Relaxed structures: amorphous Hf48Y35Al11Ti6 oxide

A learned potential made each cell by melting and quenching, and DFT then relaxed it at 0 K.

A cell of the glass, with its volume free (Al4Hf17O62Ti2Y12), relaxed in r2SCAN+rVV10:
97
Lattice="10.6814 0 0 0 10.6814 0 0 0 10.6814" pbc="T T T"
Al 0.607 3.399 0.33
Hf 5.209 7.538 0.505
O 6.785 6.173 0.568
O 9.21 1.285 0.842
Y 7.761 9.972 0.887
Y 2.853 10.285 0.946
Al 6.475 4.51 0.989
Y 1.629 6.51 1.084
O 10.637 4.951 1.317
Y 5.278 1.681 1.391
Hf 8.828 6.223 1.4
O 4.91 3.933 1.514
O 0.689 10.515 1.476
O 4.545 9.096 1.685
O 7.985 4.313 1.823
O 10.409 7.484 1.82
O 0.799 2.671 1.988
O 7.766 7.937 2.061
O 4.446 6.57 2.154
O 2.122 8.335 2.342
O 3.477 1.144 2.36
Hf 10.216 1.225 2.645
O 2.285 4.991 2.678
O 6.574 10.57 2.736
O 9.183 10.042 2.834
Hf 0.308 8.997 2.946
O 6.697 2.441 2.958
Hf 0.421 4.375 3.257
Hf 4.241 4.845 3.26
Hf 3.891 8.21 3.44
O 9.293 5.568 3.485
O 9.629 2.788 3.79
Hf 7.607 8.882 3.847
Hf 7.852 3.904 3.924
O 6.225 5.125 4.022
O 0.752 0.207 4.07
O 5.732 8.336 4.228
Ti 6.573 1.056 4.253
Y 2.833 1.427 4.381
O 3.204 9.709 4.542
O 3.906 3.555 4.818
O 0.849 5.717 4.834
O 3.933 6.384 4.758
O 10.516 8.407 4.834
O 1.24 3.14 4.862
O 7.654 10.448 5.127
O 4.995 1.046 5.152
O 7.879 7.289 5.164
O 7.31 2.419 5.355
Hf 9.768 6.463 5.391
Hf 5.915 6.607 5.551
O 9.1 4.419 5.728
Ti 10.413 3.051 5.963
Y 2.478 4.842 6.073
Hf 0.716 10.084 6.063
O 10.196 1.289 6.264
Y 4.288 9.96 6.501
O 2.241 0.738 6.571
Y 5.532 2.893 6.71
O 5.266 7.957 6.83
O 6.075 5.123 6.933
O 2.068 8.818 6.873
Y 8.216 0.56 7.119
O 0.654 3.911 7.35
O 10.005 6.421 7.404
O 9.974 9.492 7.404
O 3.58 3.603 7.778
O 4.744 1.158 7.867
O 2.415 6.155 7.926
O 6.516 10.081 7.945
O 7.441 2.496 7.993
O 7.656 7.635 8.248
Al 6.009 8.376 8.436
Y 2.733 1.668 8.534
Hf 2.441 8.182 8.699
Y 7.265 5.557 8.794
Hf 9.526 8.04 8.756
O 4.202 9.285 8.76
O 9.354 1.005 8.942
Hf 0.246 5.275 8.869
O 5.384 6.681 9.205
Al 5.429 0.14 9.251
Y 3.756 5.158 9.252
O 0.718 7.275 9.537
O 1.645 9.913 9.573
Hf 8.187 2.382 9.828
O 9.874 3.681 9.806
O 9.177 6.19 9.966
O 6.631 3.796 10.09
Hf 10.675 0.238 10.202
O 1.2 1.897 10.16
O 1.759 4.624 10.205
O 6.239 9.014 10.242
O 4.097 0.859 10.326
O 9.417 9.278 10.308
O 6.713 0.969 10.406
O 3.276 7.213 10.447

A cell of the glass, with its volume free (Al4Hf17O62Ti2Y12), relaxed in r2SCAN+rVV10:
97
Lattice="10.67 0 0 0 10.67 0 0 0 10.67" pbc="T T T"
O 6.547 5.894 0.536
O 2.498 9.81 0.553
O 1.628 4.321 0.693
O 8.354 1.814 0.935
O 4.951 8.402 0.893
O 6.464 0.079 1.013
O 9.104 4.332 1.031
O 7.699 8.529 0.996
O 10.395 9.882 0.952
O 3.04 1.552 1.246
O 5.366 3.277 1.193
Hf 1.265 0.682 1.332
Hf 8.436 10.416 1.305
O 4 5.742 1.405
Y 4.415 10.583 1.773
Y 3.208 3.53 2.029
Y 0.265 5.5 1.968
O 0.085 2.215 2.094
Hf 5.993 4.882 2.167
Ti 9.006 3.031 2.45
O 1.515 7.333 2.481
Hf 3.52 7.392 2.739
O 5.559 6.702 3.198
O 9.299 6.902 3.214
Y 7.342 7.99 3.202
Y 0.011 8.785 3.168
O 8.61 9.875 3.23
O 3.707 9.249 3.332
O 1.175 10.621 3.264
O 7.558 4.533 3.352
O 1.855 4.525 3.534
O 5.637 1.003 3.578
O 10.051 4.104 3.635
O 8.453 1.836 3.678
O 4.808 4.023 3.795
O 2.931 2.02 3.929
Y 0.821 2.361 4.283
O 3.186 6.849 4.639
Hf 7.315 0.491 4.674
Hf 8.884 5.427 4.66
Hf 4.643 2.211 4.858
O 6.89 9.217 5.069
Y 5.326 5.793 5.207
Y 2.572 9.897 5.168
Hf 1.878 5.379 5.295
O 7.473 6.675 5.413
O 0.291 9.031 5.505
O 10.666 6.164 5.554
O 4.313 0.152 5.862
O 1.083 0.891 5.921
O 8.754 0.555 6.12
O 6.397 1.696 6.132
O 0.997 3.723 6.164
O 8.938 4.148 6.342
Al 10.356 10.541 6.291
O 3.556 5.165 6.491
O 5.929 4.243 6.573
O 5.181 7.479 6.619
O 3.718 2.442 6.769
Hf 7.081 8.182 6.852
Al 10.439 4.856 7.151
O 2.338 8.502 7.171
Hf 0.154 7.811 7.301
O 9.021 8.894 7.264
Hf 7.427 3.238 7.384
O 1.453 6.074 7.565
Hf 3.554 6.947 7.646
Hf 4.898 0.771 7.671
O 6.653 10.055 7.808
Al 8.406 0.059 7.94
Y 1.588 2.063 7.854
Ti 4.327 3.941 7.873
O 9.6 6.309 7.929
O 10.308 0.295 8.02
O 2.937 0.326 8.352
O 5.54 2.628 8.534
O 8.064 1.706 8.613
O 0.173 3.889 8.63
O 4.793 5.572 8.753
O 2.81 3.753 8.873
O 6.999 7.611 8.965
O 4.511 8.402 9.031
O 7.908 4.172 9.114
O 0.632 8.821 9.096
Hf 2.656 9.273 9.353
O 5.173 0.268 9.692
Hf 1.447 5.285 9.652
O 2.747 6.904 9.702
Al 10.364 10.218 9.705
O 8.516 10.131 9.759
Y 8.446 6.156 9.945
Hf 6.385 9.284 10.001
O 0.486 1.171 10.129
Y 9.562 2.851 10.057
Y 6.381 2.022 10.472
Hf 4.819 6.682 10.453
O 10.608 6.226 10.551

A cell of the glass, with its volume free (Al4Hf17O65Ti2Y14), relaxed in r2SCAN+rVV10:
102
Lattice="11.064 0 0 0 11.064 0 0 0 11.064" pbc="T T T"
O 10.709 9.234 0.063
O 2.928 5.605 0.156
Hf 3.463 1.677 0.297
O 0.852 3.645 0.342
O 7.488 9.293 0.28
Y 7.01 7.181 0.385
Hf 9.179 10.424 0.445
O 6.28 4.459 0.619
O 5.628 1.628 0.69
O 4.868 7.112 0.725
O 10.909 6.828 0.809
O 3.73 10.718 0.958
Y 9.655 5.049 1.084
O 10.219 0.898 1.407
Hf 4.437 5.232 1.416
O 3.802 3.293 1.49
O 2.041 1.361 1.816
Ti 10.914 8.233 1.894
O 1.59 8.958 1.863
O 8.161 6.385 1.973
O 9.351 9.422 2.276
Y 6.449 2.899 2.368
Y 1.753 3.549 2.525
Hf 2.702 10.572 2.724
O 11.021 4.821 2.757
O 8.33 3.936 3.034
O 3.055 5.464 2.955
Al 10.788 0.865 3.113
O 5.568 4.744 3.107
O 6.577 10.257 3.432
O 6.209 7.51 3.619
O 0.004 7.552 3.63
O 3.71 8.913 3.576
Hf 7.226 5.878 3.736
Al 8.373 9.92 3.678
O 1.027 10.94 3.784
O 0.093 2.42 3.884
O 9.3 0.38 3.993
Y 2.261 7.297 3.989
Al 5.41 8.942 4.028
O 3.787 0.461 4.121
Hf 9.977 4.165 4.288
O 2.794 3.145 4.439
O 6.06 2.441 4.478
Hf 4.216 4.493 4.686
O 8.896 5.948 4.78
Hf 5.591 0.582 4.984
O 8.758 8.792 5.013
Y 2.024 1.321 5.345
O 3.53 6.225 5.369
O 6.23 5.203 5.513
Hf 10.269 7.241 5.567
O 5.525 9.551 5.74
O 7.436 0.162 5.75
O 9.057 3.007 5.78
O 10.96 5.208 5.84
Hf 9.261 1.009 5.96
O 1.081 7.956 6.027
O 0.082 0.935 6.471
Y 6.811 3.373 6.584
O 4.423 3.869 6.625
Hf 7.546 9.303 6.611
O 4.954 1.109 6.774
O 2.46 10.548 6.947
O 6.721 7.541 6.995
Y 4.756 6.291 7.108
Al 1.939 8.855 7.257
O 9.194 10.389 7.345
O 2.263 1.982 7.45
O 9.434 7.481 7.491
Y 10.267 4.053 7.641
O 3.519 8.114 7.676
O 8.295 1.798 7.867
O 8.178 4.655 7.92
Y 4.54 10.138 7.852
Hf 4.097 2.469 8.135
Hf 0.981 0.565 8.259
Hf 7.804 6.502 8.367
O 6.815 10.16 8.426
O 5.935 3.211 8.585
O 0.903 9.502 8.594
Ti 8.36 0.261 8.739
O 3.338 5.571 8.676
O 0.119 2.491 8.849
O 0.226 5.411 9.024
O 5.946 6.642 9.298
O 4.414 0.801 9.443
Y 10.824 7.541 9.565
O 10.041 0.287 9.715
Hf 1.933 4.675 9.839
O 3.144 3.06 9.855
Hf 3.867 7.151 9.947
O 4.22 9.185 9.937
O 8.729 6.674 10.126
O 1.916 7.622 10.064
O 1.623 0.772 10.256
Y 7.053 2.896 10.292
O 7.726 0.67 10.519
Hf 10.858 2.072 10.783
Y 2.018 9.659 10.751
O 9.189 3.219 10.906
Y 5.733 10.59 10.881

A cell of the glass, with its volume free (Al4Hf18O64Ti2Y12), relaxed in r2SCAN+rVV10:
100
Lattice="10.8004 0 0 0 10.8004 0 0 0 10.8004" pbc="T T T"
Y 3.981 3.764 0.242
O 0.344 5.984 0.256
O 0.151 2.842 0.357
O 4.954 7.373 0.369
Ti 0.727 0.998 0.509
O 9.597 0.732 0.646
O 6.901 2.776 0.633
O 4.619 10.148 0.637
O 2.894 5.745 0.744
Hf 0.475 8.069 0.686
O 8.27 5.215 0.879
Hf 6.283 8.789 0.979
O 7.138 10.668 0.986
O 4.423 1.873 1.233
O 9.453 8.973 1.214
Al 6.901 4.292 1.541
O 2.42 8.437 1.493
O 5.268 4.915 1.694
O 2.329 3.439 1.814
Hf 1.117 5.026 1.853
O 1.891 0.596 2.019
Hf 4.119 6.576 2.176
O 7.264 7.561 2.203
Hf 8.79 10.498 2.323
Hf 3.429 9.882 2.385
Hf 8.869 6.163 2.662
O 0.011 7.004 2.661
O 4.9 8.537 2.746
O 10.233 4.525 2.862
Hf 3.279 2.163 2.974
O 9.836 1.284 3.177
O 7.545 4.514 3.184
O 2.397 6.025 3.224
O 7.194 9.979 3.644
O 4.45 0.528 3.673
O 9.96 9.621 3.757
Hf 0.697 0.267 3.916
O 5.211 6.428 4.046
O 2.233 9.69 4.016
Y 9.081 3.103 4.196
O 3.98 3.491 4.208
Hf 6.384 8.064 4.259
O 1.755 1.931 4.381
O 8.084 6.919 4.356
O 6.946 2.337 4.536
Y 5.843 4.374 4.724
Hf 1.095 6.705 4.688
Hf 6.179 0.534 4.858
O 1.05 4.885 5.515
O 9.165 4.945 5.488
O 5.321 9.443 5.602
O 10.32 7.582 5.72
Hf 9.342 9.396 5.73
O 0.334 10.613 5.781
O 2.207 7.654 5.947
O 8.01 0.126 5.987
Y 2.617 3.258 5.993
Y 3.108 9.628 6.037
Ti 8.249 6.377 6.214
O 7.559 8.244 6.281
O 9.544 2.593 6.351
O 6.652 5.425 6.529
O 5.963 1.08 6.871
O 3.105 1.205 6.865
O 4.676 3.494 6.882
Hf 10.477 4.466 7.062
Hf 8.156 1.589 7.445
O 1.056 2.986 7.615
Y 0.792 0.741 7.684
O 9.342 6.197 7.659
O 9.761 9.605 7.706
Al 4.559 1.704 7.814
Y 0.523 7.943 7.842
Y 6.236 9.656 7.827
O 1.96 9.69 7.9
O 1.133 5.794 7.997
Hf 5.95 4.414 8.218
O 7.576 3.262 8.393
O 4.654 8.303 8.505
O 9.701 1.291 8.778
O 4.646 0.263 8.992
O 10.088 4.08 9.122
O 4.403 5.602 9.112
O 7.311 0.522 9.16
O 5.074 2.709 9.324
O 6.865 5.929 9.264
Al 0.842 3.113 9.465
Hf 2.426 5.93 9.496
Al 5.531 7.089 9.504
O 1.611 1.398 9.742
O 2.28 3.983 9.763
Y 9.081 6.02 9.797
O 1.843 7.797 9.779
O 10.047 7.937 9.767
Y 3.117 9.565 9.754
O 6.952 8.567 9.863
Y 9.066 9.94 9.874
Y 8.861 2.629 10.397
Hf 5.733 1.034 10.664
O 0.78 10.018 10.709

A cell of the glass, with its volume free (Al4Hf17O64Ti3Y12), relaxed in r2SCAN+rVV10:
100
Lattice="10.822 0 0 0 10.822 0 0 0 10.822" pbc="T T T"
O 4.697 7.242 0.146
O 5.354 10.542 0.143
O 10.188 4.894 0.308
O 2.591 5.529 0.476
Al 8.823 6.122 0.548
O 1.035 7.571 0.509
O 1.513 3.105 0.593
O 8.099 0.166 0.719
O 7.23 2.782 0.745
O 3.8 1.894 0.76
O 4.868 4.57 1.037
Y 6.799 9.214 1.101
Hf 3.136 7.612 1.268
O 10.126 1.496 1.48
O 8.709 7.717 1.496
Hf 3.145 3.684 1.601
Hf 6.694 4.592 1.74
Y 10.715 3.901 2.13
Hf 8.028 1.565 2.2
Hf 10.618 7.799 2.249
Y 4.126 0.281 2.305
O 8.545 5.444 2.294
O 0.643 9.523 2.346
O 4.299 8.911 2.365
O 6.377 0.467 2.674
Hf 0.173 0.518 3.094
O 2.15 0.913 3.097
O 0.378 6.082 3.056
O 6.24 6.184 3.1
O 3.054 6.683 3.095
O 1.881 3.994 3.196
O 4.01 2.744 3.303
O 9.087 3.03 3.275
O 6.661 3.275 3.278
O 8.882 0.008 3.528
Ti 7.919 6.857 3.508
O 6.855 8.676 3.652
O 9.466 7.989 4.01
Y 4.717 7.632 4.288
O 0.277 2.038 4.439
Hf 1.872 5.745 4.515
O 4.798 0.451 4.613
Hf 2.24 2.388 4.573
Hf 6.726 10.54 4.591
Hf 5.383 2.493 4.718
Al 9.339 9.562 4.713
Hf 8.115 3.747 4.848
O 8.407 5.768 4.972
O 0.183 10.025 4.952
O 7.287 1.703 5.167
O 6.182 4.186 5.692
O 3.575 6.012 5.715
O 3.645 8.937 5.673
O 1.63 4.053 5.781
O 0.989 6.928 5.846
O 8.148 9.937 5.908
O 3.886 2.51 6.019
O 1.893 1.054 6.225
O 6.211 7.436 6.157
O 8.89 3.196 6.581
Ti 0.662 10.64 6.595
Ti 6.396 5.754 6.772
Y 3.915 10.807 6.78
O 6.137 0.171 6.873
Y 9.933 6.618 6.983
O 10.104 0.783 7.136
Y 0.169 2.909 7.164
Y 2.756 7.616 7.186
Hf 7.952 1.322 7.305
Y 3.429 4.195 7.338
O 7.934 5.682 7.643
O 9.016 8.359 7.732
Y 6.826 9.039 7.744
O 1.72 9.701 7.813
O 5.206 5.569 8.136
O 10.645 4.919 8.273
O 4.527 9.012 8.318
O 1.894 2.966 8.4
O 6.948 2.631 8.459
O 0.86 7.535 8.671
O 2.701 5.817 8.774
O 8.102 0.094 8.85
O 3.815 0.694 9.053
O 9.664 2.357 9.178
Y 8.508 4.187 9.161
O 4.159 3.471 9.53
Al 8.933 8.319 9.472
Hf 1.119 9.228 9.791
Al 4.236 9.914 9.782
Hf 0.811 5.868 9.863
O 9.554 6.756 9.88
O 7.259 8.487 9.898
O 0.923 0.498 9.99
Hf 2.378 1.939 9.962
Hf 4.348 5.494 10.017
Y 5.695 1.862 10.104
Hf 9.588 0.683 10.248
O 10.018 9.469 10.227
O 7.34 5.357 10.767
O 2.883 9.325 10.765

A cell of the glass, with its volume free (Al3Hf17O62Ti2Y13), relaxed in r2SCAN+rVV10:
97
Lattice="10.6798 0 0 0 10.6798 0 0 0 10.6798" pbc="T T T"
Y 8.089 4.106 0.187
Al 0.779 2.04 0.415
Y 8.201 7.983 0.602
Ti 5.942 1.948 0.716
Y 3.191 3.797 0.695
O 5.611 8.495 0.661
Hf 0.21 5.882 0.829
O 0.568 0.396 0.853
Y 9 0.452 0.87
Y 1.228 8.957 0.953
O 3.156 10.206 1.183
O 6.987 6.274 1.644
Hf 5.021 6.745 1.68
O 1.556 2.654 1.841
O 6.621 3.384 1.771
O 4.326 2.091 1.883
O 9.417 4.73 1.934
O 10.335 7.462 1.952
O 6.667 0.648 2.056
Hf 5.091 10.053 2.056
O 1.385 5.107 2.24
O 4.211 4.905 2.263
O 8.769 9.51 2.254
O 9.44 1.768 2.498
O 3.198 7.249 2.634
Y 2.166 0.846 2.928
O 5.56 8.303 3.211
O 1.223 9.531 3.178
Y 10.629 3.431 3.285
Hf 5.257 3.351 3.409
Y 7.97 5.489 3.493
Hf 2.725 5.434 3.677
Hf 10.061 8.665 3.696
O 3.947 10.514 3.661
Y 8.043 1.053 4.008
O 3.405 3.528 4.219
O 5.89 5.162 4.198
O 8.331 7.565 4.197
O 8.638 3.523 4.439
Y 2.887 8.541 4.382
O 1.049 1.709 4.728
O 6.128 2.116 4.688
Ti 6.712 8.363 4.7
O 9.694 10.29 4.819
O 1.064 4.782 4.903
O 0.705 7.52 4.876
O 6.774 10.116 4.951
O 3.602 6.373 5.266
Al 5.249 5.833 5.895
O 6.166 7.334 6.05
O 4.033 9.427 6.025
Y 2.254 3.143 6.071
Y 5.295 0.632 6.216
Hf 10.65 0.712 6.223
O 9.148 5.423 6.259
O 8.719 1.546 6.363
Hf 8.117 3.534 6.388
Hf 0.423 6.154 6.376
O 6.427 4.57 6.571
O 1.314 10.027 6.837
O 4.098 2.5 7.025
O 0.564 2.369 7.31
O 1.763 4.744 7.435
O 9.465 7.79 7.5
O 6.721 2.25 7.605
O 1.621 7.586 7.588
Hf 3.032 9.119 7.65
O 6.677 10.265 7.682
O 4.537 5.505 7.798
O 9.816 0.066 8.143
Hf 5.348 3.587 8.156
O 8.887 3.881 8.307
Hf 8.545 6.135 8.285
Hf 7.968 0.847 8.416
O 10.562 5.764 8.406
O 4.225 10.616 8.403
Hf 0.043 8.981 8.454
Hf 0.249 3.765 8.699
O 4.369 7.936 8.743
Y 2.554 6.155 8.986
Al 5.5 6.392 9.121
O 6.949 7.51 9.14
O 6.704 4.995 9.241
Hf 5.882 9.359 9.333
O 1.95 9.707 9.425
O 2.124 2.113 9.941
O 4.834 2.89 10.041
O 7.688 10.031 10.012
Hf 3.212 0.474 10.059
O 1.43 4.584 10.231
O 7.501 1.926 10.27
O 9.073 6.072 10.332
O 10.045 8.895 10.292
O 10.078 2.785 10.367
O 4.397 5.962 10.525
O 1.524 7.121 10.614
O 5.212 0.253 10.678
